Relaxed point defects in CuGa2PO6 (C2/m)

Each is one defect in a periodic cell, named by the atoms that it adds and removes. Nearby atoms may have rearranged, and its site needn't be the most stable one. Unless it was free, the lattice is the bulk crystal's, which may come from another functional.

Cu in place of one O atom (Cu7Ga12O35P6, charge +1), loosely relaxed in r2SCAN:
60
Lattice="2.0214 8.6366 5.5878 -2.0214 8.6366 -5.5878 -9.7014 0 5.5302" pbc="T T T"
O -2.835 6.909 -2.87
Cu -3.063 8.738 -2.788
O -3.305 10.566 -2.757
Ga -2.698 6.029 -1.275
Ga -2.875 11.394 -1.156
O -3.444 13.137 -1.046
O -1.048 11.361 -0.905
O -0.959 5.997 -0.696
P -3.783 3.345 -0.359
O -2.56 2.358 -0.164
O -3.803 6.814 -0.052
P -0.004 5.115 0.104
Cu -3.799 8.632 0.067
O -3.76 10.453 0.141
P -3.973 13.967 0.143
Cu 0.042 0.424 0.161
O -6.691 11.071 0.555
O -6.587 5.891 0.66
O -2.883 14.903 0.67
O -4.072 4.111 0.936
O -0.625 13.024 0.968
Ga -1.005 2.396 1.08
O -0.786 4.228 1.099
Ga -4.811 5.839 1.128
Ga -1.094 14.808 1.058
Ga -4.996 11.26 1.239
O -4.458 13.03 1.268
O -4.67 6.668 2.75
Cu -4.81 8.537 2.767
O -4.977 10.397 2.86
Cu 0.691 10.589 3.93
O -1.357 12.942 4.103
O -5.183 4.185 4.415
Ga -4.715 5.969 4.437
O -8.934 13.064 4.403
Ga -4.759 11.187 4.491
O -5.391 12.916 4.501
Ga -8.453 14.847 4.451
Ga -8.598 2.377 4.705
O -8.923 4.206 4.662
O -2.931 11.118 4.806
O -6.778 2.316 4.894
O -6.733 14.937 5.111
O -3.091 6.224 5.255
O -6.006 6.796 5.447
P -9.696 12.161 5.386
P -5.764 3.292 5.525
O -9.659 15.799 5.5
Cu -5.879 8.595 5.669
P -5.793 13.855 5.655
O -5.732 10.404 5.855
O -8.739 11.152 6.04
O -8.755 6.019 6.414
O -6.433 4.147 6.623
Ga -6.947 5.924 6.755
Ga -7.055 11.305 6.761
O -6.521 13.06 6.768
O -6.649 6.85 8.33
Cu -6.97 8.68 8.356
O -7.286 10.537 8.489

Cu in place of one O atom (Cu7Ga12O35P6, charge -1), loosely relaxed in r2SCAN:
60
Lattice="2.0214 8.6366 5.5878 -2.0214 8.6366 -5.5878 -9.7014 0 5.5302" pbc="T T T"
O -3.017 10.359 -2.772
O -2.675 6.612 -2.732
Cu -2.867 8.492 -2.642
Ga -2.733 11.239 -1.214
Ga -2.608 5.869 -1.052
O -3.157 13.029 -1.027
O -2.951 4.074 -0.807
O -0.94 11.13 -0.794
O -1.007 6.11 -0.229
O -3.944 6.778 -0.151
P -4.07 3.321 -0.066
Cu -3.832 8.598 -0.053
O -0.108 15.633 -0.082
Cu -0.023 0.3 0.004
P -3.859 13.901 0.02
O -3.738 10.415 0.107
O -6.706 11.004 0.187
O -6.83 6.281 0.625
O -3.512 2.139 0.695
O -2.851 14.723 0.82
Ga -2.235 0.783 1.006
O -4.792 4.225 0.957
Ga -5.092 11.242 1.022
O -0.547 12.882 0.99
O -4.682 13.044 1.004
Cu -0.119 2.34 1.135
Ga -5.073 6.035 1.083
Ga -1.039 14.661 1.163
O -0.085 4.288 1.307
O -4.767 6.859 2.696
Cu -4.967 8.713 2.737
O -5.187 10.569 2.723
O -5.06 4.335 4.269
Ga -4.517 6.09 4.34
Ga -4.847 11.444 4.299
O -8.975 12.953 4.342
O -9.233 4.3 4.369
O -3.028 11.474 4.439
O -5.407 13.2 4.433
Ga -8.627 14.764 4.363
Ga -8.768 2.437 4.59
O -6.868 2.656 4.671
O -2.763 6.246 4.882
O -6.955 15.041 5.078
P -5.724 3.399 5.308
P -9.611 12.032 5.404
P -9.535 5.155 5.617
O -5.563 6.929 5.576
Cu -5.618 8.746 5.636
P -5.916 14.058 5.608
O -5.651 10.568 5.685
O -8.382 6.148 5.88
O -8.552 11.114 6.004
O -6.148 4.231 6.543
Ga -6.74 5.982 6.628
O -6.522 13.164 6.702
Ga -6.9 11.358 6.791
O -6.671 6.806 8.264
Cu -6.765 8.663 8.293
O -6.887 10.501 8.383

Cu in place of one O atom (Cu7Ga12O35P6, charge -3), loosely relaxed in r2SCAN:
60
Lattice="2.0214 8.6366 5.5878 -2.0214 8.6366 -5.5878 -9.7014 0 5.5302" pbc="T T T"
Cu -3.176 8.474 -3.24
O -2.475 6.605 -2.848
Ga -2.891 11.373 -1.462
Cu -4.557 8.762 -1.249
Ga -2.717 6.088 -1.132
O -3.128 4.267 -1.012
O -3.235 13.222 -0.88
O -1.044 11.149 -0.803
O -1.061 6.252 -0.319
O -0.24 15.403 -0.256
O -4.036 7 -0.243
O -3.828 10.393 -0.133
P -3.877 3.431 0.043
Cu -0.09 17.241 0.05
P -0.069 5.211 0.215
P -3.944 13.946 0.252
O -6.775 10.982 0.525
O -2.947 2.466 0.753
O -6.822 6.212 0.86
Ga -4.972 11.139 1.026
O -0.519 12.821 1.01
O -0.74 4.213 1.126
O -4.571 4.357 1.068
Ga -4.963 6.173 1.071
O -2.926 14.699 1.12
O -4.732 12.99 1.17
Ga -1.079 14.583 1.168
Ga -0.914 2.252 1.67
Cu -3.057 1.154 2.324
O -4.588 6.842 2.758
O -4.917 10.553 2.792
Cu -4.789 8.696 2.872
Ga -8.592 2.721 4.445
Ga -4.534 6.072 4.425
Ga -4.683 11.401 4.4
O -8.887 12.82 4.384
Ga -8.557 14.641 4.366
O -4.869 4.255 4.472
O -9.065 4.521 4.542
O -6.741 2.628 4.65
O -5.201 13.18 4.584
O -2.924 11.238 4.891
O -6.905 14.924 5.16
O -2.917 6.353 5.274
P -5.672 3.366 5.448
O -5.937 6.835 5.359
P -9.664 11.942 5.407
Cu -5.827 8.664 5.48
O -5.721 10.49 5.614
O -9.478 1.795 5.706
P -5.841 13.986 5.735
O -8.648 10.965 6.031
O -8.707 6.039 6.508
O -6.323 4.225 6.556
Ga -6.886 5.981 6.677
Ga -6.966 11.241 6.73
O -6.496 13.038 6.757
O -6.488 6.772 8.29
Cu -6.678 8.647 8.34
O -6.861 10.516 8.401

Cu in place of one Ga atom (Cu7Ga11O36P6, charge -2), loosely relaxed in r2SCAN:
60
Lattice="2.0214 8.6366 5.5878 -2.0214 8.6366 -5.5878 -9.7014 0 5.5302" pbc="T T T"
O -2.675 10.301 -3.01
O -2.753 6.659 -2.863
Cu -2.761 8.515 -2.915
Cu -2.835 11.479 -1.465
Ga -2.724 5.959 -1.198
O -3.202 4.174 -1.061
O -3.252 13.318 -0.936
O -0.927 11.072 -0.722
O -0.992 6.181 -0.633
O -0.218 1.812 -0.351
O -4.202 10.408 -0.374
Cu -4.056 8.641 -0.207
O -0.205 15.435 -0.194
O -3.895 6.812 -0.094
P -3.924 3.335 0.012
P -0.004 5.256 0.069
P -3.982 13.981 0.188
O -2.954 2.388 0.696
O -6.75 6.246 0.677
O -6.873 11.088 0.83
O -0.74 4.311 1.016
Ga -5.012 11.181 0.998
O -3.022 14.87 1.024
Ga -1.149 2.492 1.1
O -4.583 4.237 1.073
Ga -4.981 6.036 1.139
O -0.613 12.861 1.067
Ga -1.209 14.588 1.102
O -4.666 13 1.172
Cu -4.726 8.616 2.734
O -4.724 10.484 2.697
O -4.709 6.733 2.805
Ga -8.553 2.663 4.339
Ga -4.678 11.349 4.291
Ga -8.561 14.61 4.407
O -8.896 4.477 4.535
Ga -4.666 5.974 4.475
O -5.134 13.143 4.48
O -5.146 4.185 4.588
O -8.791 12.806 4.575
O -2.968 11.113 4.926
O -6.872 2.425 5.035
O -6.845 14.906 5.044
O -3.062 6.316 5.268
Cu 1.841 8.624 5.319
O -6.008 6.839 5.398
Cu -5.913 8.657 5.37
O -5.862 10.477 5.386
P -9.667 11.923 5.536
P -5.771 13.979 5.61
P -5.834 3.339 5.688
O -8.662 11.052 6.345
O -8.764 6.161 6.403
O -6.517 4.261 6.715
Ga -6.965 6.037 6.728
Ga -6.894 11.284 6.661
O -6.36 13.056 6.692
O -6.553 6.788 8.34
Cu -6.555 8.657 8.327
O -6.481 10.523 8.274

Cu in place of one Ga atom (Cu7Ga11O36P6, charge -1, atomic moments summing to 1 μB), loosely relaxed in r2SCAN:
60
Lattice="2.0214 8.6366 5.5878 -2.0214 8.6366 -5.5878 -9.7014 0 5.5302" pbc="T T T"
Cu -2.813 8.51 -2.873
O -2.819 10.309 -2.897
O -2.743 6.66 -2.848
Ga -2.734 5.974 -1.172
Cu -2.804 11.243 -1.207
O -3.188 4.187 -1.064
O -0.909 11.159 -0.884
O -3.173 13.113 -0.813
O -1.041 6.207 -0.519
O -4.366 10.456 -0.422
Cu -4.111 8.675 -0.315
O -0.167 1.812 -0.223
O -0.162 15.449 -0.168
O -3.939 6.859 -0.115
P -3.908 3.344 0.009
P -0.022 5.273 0.124
P -3.94 13.912 0.21
O -2.934 2.395 0.69
O -6.75 6.22 0.68
O -6.929 11.066 0.825
Ga -5.102 11.215 1.034
O -0.576 12.843 0.998
O -2.978 14.826 1.002
O -4.548 4.251 1.077
O -0.71 4.33 1.118
Ga -4.983 6.037 1.135
Ga -1.157 14.577 1.111
Ga -1.151 2.524 1.16
O -4.686 13.009 1.225
O -4.728 10.475 2.686
O -4.707 6.741 2.797
Cu -4.735 8.612 2.776
Ga -8.597 2.688 4.344
Ga -4.664 11.344 4.294
Ga -8.524 14.673 4.382
O -8.988 4.485 4.546
Ga -4.626 5.951 4.454
O -8.779 12.865 4.472
O -5.134 13.132 4.464
O -5.119 4.171 4.581
O -2.953 11.126 4.923
O -6.893 2.449 4.976
O -6.811 14.929 5.01
O -2.954 6.213 5.142
O -5.917 6.83 5.423
Cu -5.85 8.646 5.387
Cu 1.875 8.632 5.384
O -5.821 10.464 5.405
P -9.627 11.971 5.424
P -5.772 13.974 5.589
P -5.86 3.342 5.658
O -8.647 11.025 6.154
O -8.741 6.179 6.4
Ga -6.907 11.281 6.625
O -6.405 13.056 6.65
O -6.539 4.267 6.68
Ga -6.944 6.052 6.716
O -6.554 6.833 8.32
Cu -6.595 8.693 8.316
O -6.596 10.555 8.273

Cu in place of one P atom (Cu7Ga12O36P5, charge -4), relaxed in r2SCAN:
60
Lattice="2.0214 8.6366 5.5878 -2.0214 8.6366 -5.5878 -9.7014 0 5.5302" pbc="T T T"
O -3.064 10.618 -3.049
Cu -2.865 8.646 -2.836
O -2.927 6.698 -2.722
Ga -2.668 11.098 -1.34
O -3.053 12.928 -1.15
Ga -2.69 5.92 -0.872
O -0.876 11.091 -0.85
O -1.443 7.26 -0.508
Cu -2.656 8.618 -0.235
P -4.101 3.266 -0.105
O -4.11 6.82 -0.06
P -3.786 13.789 -0.112
Cu -0.012 0.151 -0.004
O -0.013 2.004 -0.028
Cu 0.002 6.042 0.029
O -3.627 10.248 -0.009
P 0.004 11.988 0.014
O -0.013 15.557 0.002
O -2.99 2.339 0.39
O -1.461 4.721 0.358
O -6.551 10.895 0.57
O -2.848 14.795 0.552
O -6.873 6.001 0.714
Ga -1.293 2.979 0.907
O -4.407 12.89 0.986
O -0.837 12.855 0.959
O -4.695 4.059 1.089
Ga -5.063 5.895 1.103
Ga -4.807 11.076 1.083
O -8.064 12.81 1.188
Ga -1.114 14.681 1.215
O -4.894 6.622 2.784
Cu -4.871 8.472 2.779
O -4.841 10.335 2.763
Ga -8.612 14.68 4.324
Ga -4.65 5.867 4.444
Ga -4.895 11.085 4.437
O -1.655 12.859 4.364
O -5.023 4.032 4.458
O -5.315 12.896 4.511
Ga -8.39 2.949 4.6
O -8.855 12.854 4.6
O -2.822 5.973 4.756
O -3.153 10.927 4.968
O -6.874 14.798 4.976
O -6.709 2.292 5.145
O -8.224 4.686 5.156
O -6.085 10.243 5.514
P -5.61 3.229 5.649
P -5.914 13.799 5.616
O -5.56 6.778 5.65
Cu -7.03 8.593 5.725
O -8.238 7.231 6.014
Ga -7.011 5.879 6.407
O -8.811 11.094 6.409
O -6.607 12.93 6.678
Ga -7.012 11.107 6.856
O -6.808 6.68 8.256
Cu -6.824 8.623 8.357
O -6.611 10.582 8.55

Cu in place of one P atom (Cu7Ga12O36P5, charge -3, atomic moments summing to 1 μB), loosely relaxed in r2SCAN:
60
Lattice="2.0214 8.6366 5.5878 -2.0214 8.6366 -5.5878 -9.7014 0 5.5302" pbc="T T T"
O -3.058 10.601 -3.033
Cu -2.904 8.649 -2.868
O -2.937 6.725 -2.726
Ga -2.672 11.133 -1.33
O -3.06 12.95 -1.184
Ga -2.714 5.909 -0.899
O -0.889 11.085 -0.83
O -1.411 7.18 -0.488
Cu -2.62 8.57 -0.186
P -4.114 3.274 -0.094
O -4.085 6.846 -0.06
P -3.784 13.793 -0.117
Cu -0.012 0.123 -0.008
O -0.012 1.965 -0.02
O -3.591 10.213 -0.018
P 0.001 11.991 0.014
O -0.009 15.546 0.003
O -1.402 4.673 0.295
O -2.986 2.357 0.404
O -6.539 10.916 0.541
O -2.844 14.794 0.547
O -6.865 6.008 0.7
Ga -1.287 2.938 0.9
O -4.38 12.866 0.967
O -0.825 12.858 0.97
O -4.669 4.094 1.098
Ga -5.06 5.924 1.098
Ga -4.791 11.056 1.069
O -8.053 12.841 1.19
Ga -1.115 14.678 1.213
O -4.887 6.648 2.778
Cu -4.862 8.49 2.773
O -4.836 10.344 2.761
Ga -8.608 14.675 4.323
Ga -4.648 5.915 4.446
O -1.663 12.858 4.358
O -5.047 4.086 4.451
Ga -4.907 11.062 4.45
O -5.333 12.87 4.53
Ga -8.408 2.926 4.619
O -8.877 12.855 4.584
O -2.827 5.984 4.772
O -3.167 10.926 5.005
O -6.876 14.791 4.977
O -6.72 2.338 5.143
O -8.292 4.661 5.224
Cu -9.696 5.983 5.511
O -6.114 10.217 5.529
P -5.597 3.26 5.641
O -5.582 6.83 5.643
P -5.913 13.799 5.622
Cu -7.064 8.563 5.694
O -8.272 7.173 5.976
Ga -6.987 5.899 6.432
O -8.803 11.099 6.396
O -6.6 12.95 6.71
Ga -7.01 11.136 6.855
O -6.807 6.714 8.262
Cu -6.801 8.639 8.39
O -6.619 10.588 8.552

Cu in place of one P atom (Cu7Ga12O36P5, charge -5, atomic moments summing to 0.9 μB), loosely relaxed in r2SCAN:
60
Lattice="2.0214 8.6366 5.5878 -2.0214 8.6366 -5.5878 -9.7014 0 5.5302" pbc="T T T"
O -3.096 10.575 -3.034
Cu -2.911 8.612 -2.844
O -2.97 6.662 -2.719
Ga -2.657 11.097 -1.352
O -3.053 12.934 -1.152
Ga -2.69 5.889 -0.909
O -0.856 11.069 -0.865
O -1.408 7.234 -0.558
Cu -2.593 8.606 -0.216
P -4.136 3.242 -0.078
P -3.796 13.797 -0.123
Cu -0.006 0.146 -0.001
O -0.011 2.002 -0.017
O -4.075 6.807 -0.049
O -3.553 10.247 0.03
P 0 11.975 0.017
O -0.001 15.535 0.015
O -1.457 4.718 0.197
O -2.994 2.347 0.396
O -6.517 10.863 0.503
O -2.867 14.81 0.544
O -6.858 6.021 0.71
Ga -1.283 2.997 0.912
O -0.878 12.839 0.933
O -4.422 12.9 0.972
O -4.699 4.049 1.128
Ga -5.045 5.887 1.104
Ga -4.788 11.071 1.069
O -7.957 12.819 1.198
Ga -1.125 14.671 1.202
O -4.901 6.63 2.782
Cu -4.862 8.482 2.774
O -4.819 10.349 2.759
Ga -8.606 14.671 4.332
O -5.02 4.035 4.435
Ga -4.667 5.873 4.444
Ga -4.907 11.086 4.44
O -1.761 12.827 4.366
O -5.274 12.916 4.507
Ga -8.416 2.997 4.616
O -8.84 12.839 4.616
O -2.831 5.976 4.736
O -6.848 14.81 4.942
O -3.199 10.872 5.066
O -6.721 2.333 5.174
O -8.231 4.715 5.338
Cu -9.691 6.048 5.511
O -6.161 10.277 5.466
P -5.581 3.233 5.645
O -5.572 6.797 5.646
P -5.895 13.815 5.602
Cu -7.097 8.629 5.709
O -8.264 7.245 6.023
Ga -7.006 5.9 6.447
O -8.83 11.104 6.448
O -6.604 12.953 6.656
Ga -7.015 11.121 6.877
O -6.806 6.669 8.26
Cu -6.806 8.624 8.365
O -6.575 10.583 8.554

Ga in place of one O atom (Cu6Ga13O35P6, charge +1), relaxed in r2SCAN:
60
Lattice="2.0214 8.6366 5.5878 -2.0214 8.6366 -5.5878 -9.7014 0 5.5302" pbc="T T T"
O -2.911 6.846 -2.788
O -2.925 10.527 -2.786
Cu -2.93 8.69 -2.749
O -3.176 4.178 -1.167
Ga -2.714 5.968 -1.19
Ga -2.75 11.346 -1.16
O -3.219 13.118 -1.068
O -0.955 6.073 -0.688
O -0.968 11.22 -0.641
P -3.839 3.31 -0.073
P -0.004 5.134 0.047
O -3.816 6.824 -0.012
Cu -3.826 8.641 0.008
O -3.824 10.459 0.027
P -3.913 13.96 0.023
O -0.009 15.776 -0.003
Cu -0.012 0.414 0.099
P 0.009 12.136 0.076
O -2.821 2.307 0.481
O -6.675 6.165 0.629
O -6.754 11.056 0.558
O -2.906 14.932 0.644
Ga -1.05 2.416 1.041
O -4.4 4.188 1.061
O -0.757 4.251 1.063
Ga -5.03 11.277 1.145
O -0.698 13.031 1.098
O -4.512 13.053 1.116
Ga -1.148 14.832 1.119
Ga -4.928 5.96 1.152
Ga 0.41 9.847 2.704
O -4.804 6.765 2.784
Cu -4.856 8.629 2.785
O -4.923 10.495 2.8
O -5.24 4.202 4.444
Ga -4.709 5.971 4.424
Ga -4.697 11.294 4.424
O -5.248 13.054 4.498
Ga -8.527 14.8 4.486
O -9 4.209 4.56
O -8.886 12.98 4.614
Ga -8.686 2.374 4.656
O -6.853 2.331 4.901
O -2.93 11.118 4.875
O -2.976 6.182 4.976
O -6.781 14.975 5.01
P -5.828 3.285 5.533
O -5.861 6.819 5.573
Cu -5.839 8.637 5.624
P -5.775 13.987 5.602
O -5.787 10.463 5.667
O -8.711 6.03 6.314
O -8.719 11.201 6.402
O -6.491 4.125 6.648
Ga -6.933 5.909 6.743
O -6.468 13.159 6.717
Ga -6.873 11.392 6.784
Cu -6.796 8.629 8.29
O -6.71 6.78 8.358
O -7.033 10.492 8.417

Ga in place of one O atom (Cu6Ga13O35P6, charge +3), loosely relaxed in r2SCAN:
60
Lattice="2.0214 8.6366 5.5878 -2.0214 8.6366 -5.5878 -9.7014 0 5.5302" pbc="T T T"
Cu -2.18 8.654 -5.383
O -2.959 6.353 -2.834
Cu -2.777 8.266 -2.768
O -3.34 13.16 -1.184
Ga -2.745 5.808 -1.116
O -0.872 11.005 -1.131
O -2.916 3.971 -0.685
O -1.029 6.258 -0.651
Ga -2.546 11.673 -0.545
O -3.935 6.82 -0.166
Cu -3.754 8.638 -0.245
O -0.188 1.837 0.038
O -3.739 10.452 0.005
P -4.019 14.006 -0.047
P -0.005 5.363 0.064
O -0.042 15.471 0.053
P -4.062 3.258 0.197
O -6.772 11.068 0.51
Ga -1.503 2.956 0.553
O -1.076 12.653 0.567
O -2.97 14.916 0.59
O -6.851 6.293 0.68
O -3.147 2.325 1.043
O -4.499 13.005 1.025
Ga -1.256 14.524 1.04
O -4.76 4.283 1.059
O -0.734 4.489 1.131
Ga -5.098 6.112 1.082
Ga -5.077 11.253 1.098
O -4.797 6.836 2.711
Cu -4.857 8.682 2.792
O -4.885 10.537 2.755
Ga -10.256 9.196 3.155
Ga -4.802 5.991 4.326
Ga -8.611 2.654 4.431
O -5.324 4.22 4.403
Ga -4.744 11.358 4.378
O -8.927 12.949 4.361
Ga -8.537 14.789 4.359
O -9.072 4.43 4.547
O -5.141 13.147 4.504
O -2.969 11.122 4.889
O -6.826 14.973 4.896
O -3.092 6.215 4.967
O -6.937 2.394 5.07
P -9.615 11.961 5.262
O -5.947 6.874 5.43
Cu -5.89 8.685 5.502
P -5.847 3.353 5.56
O -5.847 10.499 5.553
P -5.835 14.027 5.564
O -8.711 11.143 6.129
O -8.699 6.248 6.281
O -6.572 13.154 6.608
O -6.396 4.242 6.699
Ga -6.917 6.017 6.709
Ga -6.927 11.365 6.727
O -6.714 6.88 8.306
Cu -6.752 8.726 8.269
O -6.866 10.579 8.369

Ga in place of one O atom (Cu6Ga13O35P6, charge -1), relaxed in r2SCAN:
60
Lattice="2.0214 8.6366 5.5878 -2.0214 8.6366 -5.5878 -9.7014 0 5.5302" pbc="T T T"
O -2.828 10.4 -2.788
O -3.149 6.711 -2.661
Cu -3.007 8.571 -2.604
Ga -2.686 11.345 -1.259
O -3.194 13.133 -1.214
Ga -2.824 5.808 -1.082
O -1.014 5.629 -0.948
O -3.558 4.122 -0.841
O -0.966 11.186 -0.578
O -3.79 10.496 -0.053
P -3.823 14.05 -0.149
Cu -3.733 8.666 0.049
P -0.022 12.157 0.125
O -3.695 6.832 0.188
P -4.168 3.361 0.367
O -6.742 6.429 0.361
O -2.789 15.05 0.375
O -6.594 11.214 0.778
O -0.688 3.923 0.901
Ga -1.319 2.083 0.983
O -4.36 13.202 1.021
Ga -4.817 11.411 1.139
O -0.813 13.03 1.118
O -3.146 2.62 1.189
Ga -5.104 6.165 1.167
Ga -1.134 14.848 1.171
O -4.922 4.347 1.282
O -5.039 6.914 2.837
Cu -4.784 8.755 2.781
O -4.527 10.601 2.755
Ga 0.552 9.546 3.913
Ga -8.338 2.09 4.41
O -8.879 3.942 4.407
Ga -4.687 11.321 4.42
O -5.024 13.144 4.35
Ga -8.616 14.822 4.412
Ga -4.72 6.089 4.452
O -5.017 4.285 4.566
O -9.028 13.029 4.597
O -6.787 14.908 4.642
O -2.915 6.258 4.816
O -6.538 2.344 4.918
O -6.12 10.536 5.236
P -9.693 4.791 5.388
O -3.16 10.991 5.381
P -5.729 14.071 5.362
Cu -9.585 0.408 5.476
Cu -6.016 8.713 5.473
P -5.66 3.354 5.616
O -5.891 6.882 5.628
O -9.576 15.73 5.694
O -8.789 5.838 6.08
O -8.698 11.347 6.452
O -6.358 13.232 6.489
O -6.43 4.187 6.664
Ga -7.065 5.917 6.689
Ga -6.858 11.448 6.668
O -6.34 10.505 8.106
Cu -6.88 8.668 8.238
O -7.016 6.765 8.315

Ga in place of one O atom (Cu6Ga13O35P6, charge -3), loosely relaxed in r2SCAN:
60
Lattice="2.0214 8.6366 5.5878 -2.0214 8.6366 -5.5878 -9.7014 0 5.5302" pbc="T T T"
O -2.909 6.747 -3.042
Cu -2.967 8.613 -2.857
O -2.98 10.487 -2.715
Ga -2.769 6.008 -1.409
O -3.103 4.183 -1.191
Ga -2.783 11.714 -1.156
O -1.02 6.173 -0.771
O -0.938 11.124 -0.738
P -3.8 3.282 -0.168
O -3.85 6.842 -0.152
Cu -3.851 8.702 -0.069
P -0.091 5.239 -0.007
Cu -11.498 8.565 0.003
O -3.831 10.535 -0.001
O -2.827 2.332 0.518
O -6.797 11.05 0.509
O -6.687 6.115 0.699
Ga -1.186 14.478 0.815
O -4.524 4.135 0.898
O -0.891 4.338 0.938
P -4.468 14.511 0.858
O -0.077 12.785 1.043
Ga -4.883 5.95 1.056
Ga -5.025 11.382 1.087
Ga -1.116 2.527 1.212
O -5.104 13.146 1.475
O -4.009 15.394 1.974
Cu -4.736 8.579 2.635
O -4.595 6.708 2.707
O -4.933 10.432 2.705
Ga -4.557 11.172 4.324
O -8.784 12.743 4.252
Ga -8.409 14.552 4.3
Ga -8.567 2.609 4.351
O -5.075 4.242 4.381
Ga -4.801 6.083 4.427
O -8.986 4.399 4.505
O -4.903 12.962 4.538
Ga -0.911 5.644 4.579
O -6.769 2.445 4.681
O -2.768 11.016 4.682
O -6.627 14.737 4.793
O -6.4 6.81 5.082
P -5.767 3.343 5.421
Cu -5.943 8.56 5.371
P -9.467 11.889 5.375
P -5.65 13.845 5.538
O -9.599 1.756 5.586
O -5.512 10.317 5.648
O -9.327 15.403 5.603
O -3.769 6.588 5.813
O -8.428 10.816 5.815
O -8.846 6.086 6.371
O -6.52 4.198 6.458
Ga -7.025 5.98 6.597
Ga -6.821 11.175 6.616
O -6.375 12.969 6.587
O -6.59 6.711 8.22
Cu -6.703 8.576 8.301
O -6.796 10.454 8.307

Ga in place of one O atom (Cu6Ga13O35P6, charge +2, atomic moments summing to 0.5 μB), loosely relaxed in r2SCAN:
60
Lattice="2.0214 8.6366 5.5878 -2.0214 8.6366 -5.5878 -9.7014 0 5.5302" pbc="T T T"
Cu -2.146 8.641 -5.46
O -2.855 6.338 -2.827
Cu -2.743 8.303 -2.739
O -0.894 11.065 -1.22
Ga -2.746 5.83 -1.095
O -3.383 13.143 -1.112
O -2.893 3.975 -0.659
Ga -2.563 11.61 -0.588
O -1.07 6.277 -0.473
O -4.024 6.785 -0.204
Cu -3.782 8.615 -0.21
O -0.168 1.833 -0.043
P -4.006 13.995 0.049
O -0.03 15.447 0.035
P -0.038 5.333 0.145
O -3.731 10.44 0.095
P -4.045 3.255 0.192
O -6.748 11.085 0.463
Ga -1.49 2.88 0.567
O -1.062 12.65 0.55
O -2.941 14.918 0.636
O -6.899 6.236 0.828
O -3.157 2.285 1.022
O -4.757 4.253 1.08
Ga -5.106 6.084 1.104
Ga -5.069 11.264 1.133
Ga -1.213 14.509 1.062
O -0.726 4.402 1.193
O -4.461 13.015 1.154
Ga -10.295 9.297 2.598
O -4.72 6.841 2.71
Cu -4.856 8.689 2.802
O -4.945 10.546 2.793
Ga -4.769 6.028 4.339
O -8.907 12.952 4.327
Ga -8.616 2.7 4.386
O -5.256 4.245 4.361
Ga -4.74 11.367 4.408
Ga -8.517 14.783 4.359
O -9.155 4.458 4.543
O -5.129 13.158 4.582
O -2.951 11.15 4.849
O -6.798 15.005 4.908
O -6.918 2.464 4.988
O -3.105 6.211 5.098
P -9.642 11.955 5.189
O -5.996 6.888 5.381
P -5.808 3.383 5.509
Cu -5.907 8.698 5.475
O -5.827 10.512 5.588
P -5.866 14.027 5.621
O -8.743 11.093 6.038
O -8.699 6.156 6.391
O -6.696 13.157 6.593
O -6.343 4.271 6.651
Ga -6.896 6.034 6.71
Ga -7.003 11.353 6.687
O -6.676 6.891 8.306
Cu -6.76 8.743 8.289
O -6.882 10.602 8.338

Ga in place of one O atom (Cu6Ga13O35P6, charge -2, atomic moments summing to 0.5 μB), loosely relaxed in r2SCAN:
60
Lattice="2.0214 8.6366 5.5878 -2.0214 8.6366 -5.5878 -9.7014 0 5.5302" pbc="T T T"
O -2.964 6.69 -2.971
Cu -2.844 8.529 -2.916
O -2.683 10.369 -2.915
Ga -2.822 5.929 -1.354
Ga -2.657 11.533 -1.364
O -3.286 4.141 -1.097
O -1.048 6.1 -0.824
O -0.981 10.987 -0.502
O -0.129 1.771 -0.272
O -3.898 10.5 -0.281
Cu -3.86 8.673 -0.205
P -0.059 5.228 -0.067
O -3.845 6.831 -0.098
P -3.926 3.295 0.016
P 0.019 11.936 0.137
P -4.198 14.284 0.373
O -6.709 6.235 0.592
O -6.763 11.079 0.637
O -2.914 2.383 0.7
O -0.802 4.304 0.901
Ga -1.378 14.639 0.852
Ga -4.936 11.296 0.972
Ga -1.12 2.498 1.1
O -4.578 4.209 1.074
Ga -4.944 6.02 1.109
O -0.594 12.872 1.182
O -4.819 13.092 1.219
O -3.293 15.061 1.37
O -4.651 10.475 2.619
Cu -4.668 8.615 2.674
O -4.697 6.748 2.779
Ga -0.581 5.361 4.206
Ga -8.525 2.623 4.313
Ga -4.609 11.246 4.267
O -8.914 4.422 4.446
Ga -8.551 14.558 4.429
O -5.141 4.251 4.501
Ga -4.777 6.08 4.497
O -4.909 13.05 4.467
O -8.929 12.75 4.564
O -6.722 14.727 4.778
O -6.824 2.441 4.972
O -2.947 10.99 4.999
O -6.257 6.833 5.298
Cu -6.064 8.637 5.317
O -5.89 10.444 5.308
P -5.666 13.907 5.497
P -5.775 3.364 5.596
O -3.433 6.562 5.628
O -9.424 15.475 5.72
O -8.84 6.138 6.28
O -8.633 11.049 6.381
Ga -6.847 11.26 6.638
O -6.296 13.019 6.592
O -6.435 4.249 6.675
Ga -7.062 5.993 6.714
O -6.71 6.726 8.347
Cu -6.626 8.598 8.333
O -6.475 10.471 8.252
Cu -7.586 8.608 11.043
